Relaxed structures: amorphous Si79Sr21 oxynitride with 19% N

A learned potential made each cell by melting and quenching, and DFT then relaxed it at 0 K.

A cell of the glass, with its volume free (N12O50Si30Sr8), relaxed in r2SCAN+rVV10:
100
Lattice="11.2211 0 0 0 11.2211 0 0 0 11.2211" pbc="T T T"
O 6.002 5.693 0.364
O 5.276 2.903 0.543
O 10.695 2.921 0.497
Si 4.525 6.604 0.483
O 1.085 4.793 0.704
Si 9.841 1.567 0.751
N 3.693 5.185 0.885
Si 10.243 10.457 0.873
O 8.355 2.094 1.04
O 9.198 6.963 0.979
O 11.028 9.054 1.041
O 8.663 10.009 1.048
Si 5.167 4.391 1.155
Sr 8.48 4.672 1.261
Si 0.462 3.591 1.588
O 4.765 7.696 1.591
Sr 2.498 0.595 1.8
Si 10.191 7.851 1.841
N 10.613 0.513 1.96
Sr 6.531 1.06 2.174
O 1.479 2.642 2.334
N 6.587 9.404 2.336
O 5.791 4.343 2.624
O 10.649 4.444 2.567
O 0.173 7.055 2.585
Si 8.158 9.768 2.677
Si 5.507 8.313 2.917
O 9.259 8.538 3.04
Si 0.07 5.692 3.421
O 7.715 5.396 3.541
Si 10.053 0.394 3.622
N 8.435 11.132 3.575
O 4.009 1.639 3.654
O 4.257 9.009 3.684
O 1.551 5.191 3.788
O 6.076 7.1 3.816
Si 5.897 5.456 3.926
O 4.181 5.631 4.018
O 10.325 1.995 4.105
O 2.536 10.627 4.536
N 11.01 10.592 4.514
O 6.427 2.055 4.611
O 10.218 5.914 4.602
Sr 1.891 2.669 4.749
Si 2.783 5.655 4.792
Si 4.936 1.405 4.938
Si 8.643 5.475 4.877
Si 3.952 9.907 4.965
O 5.104 11.022 5.196
O 2.256 7.102 5.336
N 8.565 3.796 5.363
O 6.048 4.567 5.398
Si 1.125 10.61 5.412
Si 9.829 2.671 5.479
Sr 9.636 8.619 5.532
Si 6.985 3.212 5.647
O 2.756 4.543 5.928
O 8.155 6.528 5.955
O 11.117 3.424 6.16
O 1.383 0.755 6.342
O 3.728 9.017 6.307
O 9.275 1.486 6.433
O 4.501 2.109 6.368
O 1.174 9.272 6.369
Si 2.341 8.157 6.56
N 6.951 2.539 7.27
O 10.418 7.718 7.476
Si 5.386 1.941 7.822
Si 8.584 2.068 7.83
Si 11.061 3.645 7.842
Sr 3.997 4.876 7.8
Si 1.214 0.918 7.97
Sr 7.703 5.524 8.007
O 0.47 5.144 8.072
N 2.467 7.37 8.09
O 5.201 0.369 8.226
O 11.123 0.027 8.291
O 0.974 2.499 8.305
O 5.228 6.984 8.294
N 9.481 3.394 8.377
O 2.53 0.288 8.641
O 8.55 0.676 8.729
Si 1.232 6.353 8.884
Si 4.019 7.845 8.901
Si 10.023 7.819 8.993
N 4.807 2.907 9.051
O 4.126 9.452 9.135
Si 9.843 11.03 9.253
Si 4.006 11.076 9.263
O 9.585 9.413 9.419
O 8.69 7.03 9.456
O 2.301 5.396 9.747
O 0.181 7.223 9.772
Si 4.275 2.269 10.509
O 3.921 7.364 10.465
N 10.229 0.34 10.796
N 4.144 0.602 10.789
O 2.81 2.999 10.899
Si 2.453 4.566 11.136
Sr 7.429 8.271 11.057

A cell of the glass, with its volume free (N12O50Si30Sr8), relaxed in r2SCAN+rVV10:
100
Lattice="11.1235 0 0 0 11.1235 0 0 0 11.1235" pbc="T T T"
O 5.213 5.695 0.119
O 0.183 4.082 0.178
O 6.2 10.77 0.263
O 4.255 3.216 0.359
O 10.597 0.551 0.544
Sr 1.708 8.04 0.471
O 1.976 1.832 0.589
Si 1.053 0.416 0.88
Si 4.965 9.828 0.863
O 5.709 8.313 1.024
Sr 6.461 1.992 1.25
O 10.496 8.298 1.207
O 7.529 4.081 1.269
Si 5.21 6.787 1.287
Si 3.054 2.736 1.412
O 8.761 6.418 1.435
Si 0.414 4.353 1.717
O 3.644 6.841 1.741
N 2.128 4.041 2.088
Si 7.642 5.372 2.139
O 0.257 5.978 2.072
Si 10.13 7.051 2.119
N 4.261 10.581 2.174
O 6.247 6.18 2.369
N 1.3 11.051 2.424
O 4.005 2.018 2.493
O 10.461 3.664 2.777
Si 2.673 10.201 2.894
N 2.118 8.6 3.059
Si 3.245 7.418 3.258
O 6.289 0.705 3.463
Si 4.543 0.751 3.499
Si 2.321 4.502 3.711
N 8.322 5.18 3.704
O 9.78 7.43 3.708
O 4.672 8.047 3.747
O 8.264 2.494 3.756
Sr 10.694 9.931 3.9
Si 9.289 3.769 3.953
O 2.836 5.985 4.002
O 3.275 11.008 4.238
Si 7.595 1.125 4.42
O 7.329 7.76 4.446
Si 8.534 6.662 4.536
O 8.772 0.109 4.721
N 1.689 3.429 4.724
O 4.549 1.873 4.818
Si 5.764 7.696 4.872
O 5.402 6.193 5.236
N 9.988 3.904 5.553
Sr 2.289 1.271 5.935
O 6.943 1.584 5.882
Si 0.603 3.906 5.906
O 5.619 3.877 5.972
Si 5.471 2.295 6.072
O 0.961 5.506 6.131
O 8.792 6.299 6.08
O 5.471 8.688 6.117
O 0.659 10.442 6.197
O 2.753 8.811 6.321
Si 5.183 5.302 6.535
O 4.39 11.069 6.499
Si 4.188 9.457 6.716
Si 9.209 4.89 6.862
Si 1.31 9.247 7.043
O 0.739 2.88 7.148
O 3.663 5.388 7.098
O 0.342 7.917 7.077
Sr 9.264 1.558 7.187
Si 0.536 6.348 7.429
O 4.769 2.032 7.515
O 6.168 5.825 7.687
N 8.176 3.967 7.784
O 10.327 5.558 7.933
Si 4.671 0.457 8.13
N 4.248 9.755 8.379
Si 3.26 5.945 8.594
O 1.626 6.184 8.623
O 1.646 9.591 8.61
Si 7.091 4.93 8.68
O 6.156 0.406 8.868
O 3.24 0.742 9.052
N 4.124 7.14 9.227
O 10.243 1.649 9.348
Sr 1.344 2.799 9.465
Si 4.784 8.584 9.484
O 6.032 3.932 9.556
O 3.389 4.582 9.558
O 6.425 8.929 9.593
Si 2.797 10.319 9.597
O 7.862 5.867 9.725
Si 6.956 10.518 9.893
N 8.622 10.488 9.873
Si 4.753 4.387 10.44
Sr 8.613 7.96 10.449
Si 9.445 0.747 10.478
Sr 9.083 3.843 10.485
N 3.863 9.435 10.737
O 1.643 10.603 10.792
O 8.318 1.706 11.116

A cell of the glass, with its volume free (N12O52Si31Sr8), relaxed in r2SCAN+rVV10:
103
Lattice="11.1629 0 0 0 11.1629 0 0 0 11.1629" pbc="T T T"
Sr 3.666 6.287 0.029
Si 1.205 2.236 0.073
O 4.742 8.709 0.083
Si 6.264 9.295 0.1
O 7.306 8.039 0.234
Si 3.494 9.893 0.185
N 4.235 0.089 0.757
O 7.658 5.713 0.841
O 6.175 1.652 0.891
Si 7.695 2.305 0.867
Sr 10.989 5.202 0.965
N 2.252 9.106 0.975
Si 8.52 10.922 1.054
Si 6.444 4.656 1.244
N 6.883 10.327 1.319
Si 7.871 7.176 1.495
O 9.736 9.894 1.517
N 8.78 1.279 1.598
O 1.61 1.942 1.598
Si 5.599 0.33 1.687
O 9.458 7.442 1.784
O 2.056 5.616 1.929
O 7.371 3.527 1.955
O 5.416 5.28 2.369
Si 1.771 9.467 2.524
Si 10.108 8.742 2.606
O 0.504 8.402 2.712
O 0.975 10.892 2.708
O 4.653 2.804 2.896
O 7.14 7.316 2.912
O 9.929 4.764 3.031
Si 1.274 1.289 3.063
N 5.408 0.475 3.428
Si 4.924 4.257 3.534
Si 2.268 5.583 3.499
O 2.864 9.476 3.732
O 2.68 1.374 3.931
Si 4.277 1.656 4.005
O 0.202 1.997 3.998
Sr 8.95 2.644 3.97
O 9.523 9.232 4.03
O 3.433 4.563 4.077
O 2.894 6.925 4.173
O 5.87 9.126 4.171
O 0.991 5.121 4.396
Si 10.486 5.266 4.441
Si 6.628 7.734 4.395
O 6.078 4.128 4.669
O 10.239 6.884 4.66
Si 5.66 10.597 4.756
O 5.484 6.734 4.959
Si 9.486 8.159 5.272
Si 3.026 9.614 5.337
Si 3.925 6.9 5.429
O 7.878 7.868 5.422
N 4.536 2.215 5.673
N 9.905 4.36 5.721
N 4.196 10.788 5.688
O 6.895 10.88 5.787
Sr 1.472 3.107 5.947
O 1.522 9.806 5.944
Si 5.981 3.197 6.027
O 3.676 8.333 6.088
N 7.384 2.335 6.294
O 3.623 5.759 6.534
Si 4.154 0.917 6.838
N 10.262 8.678 6.755
Si 7.019 0.871 6.954
Si 9.82 5.07 7.217
Si 0.708 9.199 7.192
O 5.666 4.204 7.317
O 0.132 5.827 7.401
O 8.819 6.483 7.523
O 5.551 0.892 7.771
N 2.84 1.017 7.845
Si 4.386 5.136 7.835
O 1.499 7.972 7.949
O 8.07 0.275 8.109
Si 9.488 7.846 8.068
O 0.833 3.24 8.329
O 0.681 10.408 8.348
O 3.345 4.007 8.394
O 9.28 4.243 8.46
Si 0.787 6.643 8.63
O 8.438 8.846 8.744
O 4.923 6.115 8.95
Si 2.018 0.129 8.952
Sr 9.841 2.164 9.211
Si 1.887 4.06 9.2
Sr 7.214 5.057 9.304
O 10.59 7.499 9.283
Si 7.944 10.289 9.252
N 1.568 5.67 9.728
O 6.454 10.039 9.807
O 2.868 10.168 9.805
O 1.157 0.876 10.227
Sr 4.716 2.098 10.163
O 7.878 2.867 10.535
O 8.884 10.767 10.515
O 2.393 3.173 10.561
Sr 0.216 9.567 10.762
O 10.998 3.024 11.139
O 5.54 4.386 11.124

A cell of the glass, with its volume free (N12O50Si30Sr8), relaxed in r2SCAN+rVV10:
100
Lattice="11.2729 0 0 0 11.2729 0 0 0 11.2729" pbc="T T T"
O 1.095 5.675 0.021
O 0.215 10.981 0.083
N 0.945 8.35 0.176
Si 6.72 9.034 0.163
N 9.928 6.74 0.265
O 5.635 4.054 0.455
Si 8.948 5.356 0.525
O 8.265 8.934 0.527
Si 2.049 2.595 0.836
Si 10.376 2.763 1.343
O 9.93 4.322 1.289
Si 8.979 7.706 1.302
O 2.551 9.772 1.255
Sr 4.78 0.398 1.408
O 2.683 1.238 1.387
N 2.939 4.078 1.357
Si 1.928 5.455 1.419
N 7.87 6.33 1.474
O 5.844 8.749 1.511
O 0.641 2.663 1.745
O 2.651 6.898 1.72
Si 1.79 8.311 1.747
Si 4.605 3.916 1.751
O 9.38 2.194 2.515
O 4.98 2.537 2.455
O 9.554 8.495 2.584
O 0.887 5.269 2.686
N 5.164 5.257 2.675
Si 6.875 5.657 2.668
Si 5.88 8.39 3.106
N 0.994 8.745 3.113
O 7.719 4.397 3.239
Sr 1.965 11.174 3.407
O 4.339 7.94 3.516
Si 8.853 3.259 3.722
Si 10.917 5.382 3.688
Si 10.786 8.351 3.742
O 4.411 11.104 3.749
N 6.547 6.942 3.799
Si 4.812 6.397 3.899
O 6.535 9.652 3.873
Sr 8.584 11.254 4.215
N 10.486 6.799 4.337
N 10.146 4.101 4.396
O 7.986 2.275 4.602
O 10.305 9.565 4.786
Si 5.453 10.545 4.828
Sr 4.95 2.359 4.856
O 2.697 1.482 5.23
O 4.16 5.796 5.241
O 6.409 0.352 5.48
Sr 8.249 6.093 5.544
O 4.783 9.496 5.874
O 1.058 10.775 5.91
Si 10.766 10.156 6.326
Si 1.85 0.841 6.395
N 9.873 0.35 6.494
O 6.868 4.342 6.668
Si 3.572 5.926 6.804
Sr 7.753 1.994 6.868
Sr 11.124 4.597 6.88
O 0.822 2 6.995
O 2.176 5.201 6.98
O 3.756 7.491 7.229
O 4.955 2.033 7.29
O 9.689 6.377 7.265
Si 4.794 8.739 7.29
N 10.736 9.006 7.467
Si 10.595 1.444 7.557
O 6.301 8.173 7.588
O 2.692 0.489 7.752
O 9.778 2.799 7.806
O 4.554 5.029 7.782
Si 6.134 4.659 8.047
Si 10.097 7.671 8.143
O 4.39 9.808 8.444
Sr 2.737 3.184 8.502
Si 5.506 1.756 8.731
O 6.808 5.93 8.821
O 6.828 0.746 8.889
Si 7.081 7.525 8.886
Si 3.442 11.015 8.944
O 11.057 0.773 8.994
O 8.619 7.952 8.959
N 6.118 3.319 9.2
O 11.201 6.994 9.227
O 4.362 0.958 9.647
O 2.413 10.418 10.002
O 6.294 8.094 10.215
Si 7.438 0.495 10.384
O 8.949 11.266 10.365
Si 10.472 0.619 10.462
O 1.828 2.697 10.54
Si 6.771 3.455 10.77
O 8.099 4.387 10.802
Si 0.187 6.972 10.807
O 6.494 10.626 11.097
O 7.1 1.875 11.214
O 10.142 2.012 11.22
Si 1.482 9.95 11.22

A cell of the glass, with its volume free (N12O52Si31Sr8), relaxed in r2SCAN+rVV10:
103
Lattice="11.3054 0 0 0 11.3054 0 0 0 11.3054" pbc="T T T"
O 6.415 9.326 0.287
O 2.921 1.946 0.402
O 5.34 5.697 0.525
N 7.69 0.004 0.618
Si 8.434 1.513 0.747
Sr 4.422 7.934 0.693
Si 2.584 0.389 0.849
O 10.04 1.498 0.858
O 0.774 6.55 0.964
Sr 1.597 4.161 1.346
O 8.073 4.717 1.302
N 1.056 11.247 1.282
Si 9.519 5.533 1.351
Sr 11.232 8.987 1.809
Si 7.071 10.194 1.812
Si 11.218 0.983 1.938
O 10.607 4.541 1.882
O 7.773 2.186 2.074
Si 5.493 5.45 2.111
O 3.683 0.303 2.163
O 8.076 8.957 2.223
Si 7.539 3.735 2.479
O 9.188 6.726 2.454
O 6.434 6.795 2.52
O 3.061 9.052 2.539
O 5.567 9.925 2.53
O 0.517 2.233 2.732
O 4.002 5.787 2.715
N 5.939 3.995 2.766
Si 7.824 7.512 2.898
O 10.211 0.025 2.96
Si 4.078 10.267 3.013
O 7.489 11.206 3.226
Sr 5.387 1.73 3.661
O 1.83 4.879 3.677
O 8.507 3.838 3.829
Si 8.932 0.045 3.939
Si 3.099 5.739 4.079
Si 2.523 8.833 4.137
Sr 11.064 3.932 4.152
N 0.893 8.922 4.311
O 7.739 7.77 4.505
N 3.119 7.351 4.618
N 3.672 10.128 4.685
O 8.938 1.403 4.919
O 9.037 10.109 5.023
Si 8.218 2.902 5.148
O 6.695 2.722 5.458
O 10.095 7.64 5.481
Si 8.758 8.543 5.476
O 3.485 5.29 5.713
Si 0.295 8.269 5.707
O 4.325 1.168 5.886
O 9.179 3.697 6.208
Si 2.963 6.822 6.227
Si 3.682 11.047 6.2
N 1.293 7.159 6.633
O 2.087 11.064 6.57
O 11.215 9.429 6.816
O 8.101 8.758 6.936
O 3.992 7.669 7.142
Sr 8.629 0.064 7.329
Sr 5.108 3.05 7.26
O 10.688 5.498 7.421
Si 0.884 10.52 7.475
Si 9.944 4.093 7.587
O 11.145 0.428 7.677
O 11.123 3.015 7.751
N 4.377 10.418 7.817
Si 0.721 6.273 7.993
O 7.222 2.05 8.228
O 2.121 5.415 8.207
Si 4.621 8.718 8.185
O 6.113 8.117 8.545
Si 7.71 8.59 8.53
Si 11.202 1.693 8.73
O 8.865 4.026 8.827
O 1.455 9.852 8.826
O 4.726 5.047 8.905
O 3.818 1.645 9.109
O 8.619 7.331 9.116
O 9.624 1.528 9.209
N 7.928 10.041 9.249
Si 8.321 2.493 9.271
Si 4.336 0.095 9.374
Si 3.229 5.184 9.419
N 0.216 6.892 9.513
O 3.74 8.578 9.562
N 1.1 1.675 9.774
O 5.794 0.12 10.01
Si 2.45 9.538 10.03
Si 2.573 2.232 10.106
O 2.731 3.842 10.174
Sr 6.972 5.413 10.197
Si 9.931 7.351 10.192
O 2.769 6.316 10.53
Si 7.028 10.48 10.568
N 3.251 10.852 10.699
O 7.915 2.532 10.834
Si 1.305 7.027 10.868
O 9.44 6.05 11.104
O 1.778 8.597 11.149
O 10.113 8.635 11.052

A cell of the glass, with its volume free (N12O50Si30Sr8), relaxed in r2SCAN+rVV10:
100
Lattice="11.177 0 0 0 11.177 0 0 0 11.177" pbc="T T T"
Si 9.225 2.678 0.198
Sr 2.7 1.918 0.325
O 10.798 8.063 0.667
Si 8.053 11.042 0.681
O 10.75 2.401 0.769
O 1.473 4.077 0.997
Sr 7.294 6.03 1.043
O 2.783 10.75 1.067
N 8.317 3.647 1.153
O 9.312 10.174 1.217
O 5.137 4.46 1.322
Si 9.768 8.695 1.732
O 7.269 0.565 1.911
Si 0.358 3.334 1.934
O 3.986 2.241 2.18
O 8.556 7.779 2.19
Si 4.924 3.435 2.641
Si 8.987 3.835 2.68
O 1.285 2.261 2.757
N 10.58 4.353 2.8
O 2.461 6.086 2.754
O 10.822 8.809 3.024
Sr 4.236 11.174 3.07
Si 7.419 1.531 3.209
O 6.276 2.649 3.161
O 11.109 0.246 3.528
N 8.916 2.259 3.527
O 8.017 4.877 3.523
Sr 0.286 6.372 3.934
O 5.618 9.223 3.896
N 4.51 4.409 4.007
Si 3.404 5.748 3.954
Si 1.059 1.33 4.092
Si 10.807 9.982 4.143
O 7.115 0.452 4.42
O 4.47 6.923 4.428
Sr 7.636 7.85 4.449
O 9.223 9.948 4.577
O 3.077 9.168 4.699
N 2.358 0.552 4.766
Si 4.53 8.478 4.776
Si 9.625 2.341 5.076
Si 8.281 5.022 5.19
N 0.154 2.26 5.273
O 2.343 5.627 5.263
O 9.265 6.291 5.28
O 0.627 9.621 5.356
Si 8.203 10.929 5.386
Si 5.347 4.323 5.552
Si 2.182 10.26 5.593
O 9.013 3.659 5.776
O 5.342 2.678 5.873
N 6.764 5.155 5.887
O 9.069 1.013 5.988
O 5.243 0.06 6.345
O 5.058 8.553 6.386
N 7.53 9.859 6.509
Si 0.828 2.571 6.811
O 4.342 4.9 6.759
Si 2.705 5.091 6.78
O 2.036 3.606 6.862
Si 5.86 9.873 6.948
Si 5.141 1.552 6.968
N 2.65 10.142 7.217
O 1.191 1.256 7.708
O 10.743 3.131 7.71
O 3.787 1.512 7.876
O 2.273 6.093 7.91
O 8.421 7.751 8.039
Si 2.54 0.384 8.055
O 6.39 1.723 8.084
Si 7.968 9.334 8.153
O 9.774 5.478 8.32
Sr 9.145 1.227 8.438
Sr 6.718 5.482 8.457
Sr 3.453 7.974 8.462
N 6.239 9.608 8.614
Si 10.478 4.16 8.927
O 9.026 10.191 8.918
Si 9.417 6.913 9.075
O 10.854 7.639 9.318
Si 5.732 2.018 9.59
O 2.486 0.14 9.697
O 0.661 4.365 9.745
O 9.403 3.291 9.821
N 5.678 3.591 9.901
Si 5.713 10.287 10.14
O 8.484 6.502 10.28
N 5.286 0.705 10.401
O 5.347 6.149 10.437
O 1.748 8.951 10.37
O 4.294 9.438 10.424
O 3.231 4.454 10.509
Si 0.613 7.815 10.628
Si 1.721 4.939 10.837
Si 2.821 10.118 10.803
Si 4.834 4.688 10.863
O 1.525 6.516 10.936
O 8.617 1.148 10.955
O 7.004 10.016 11.134
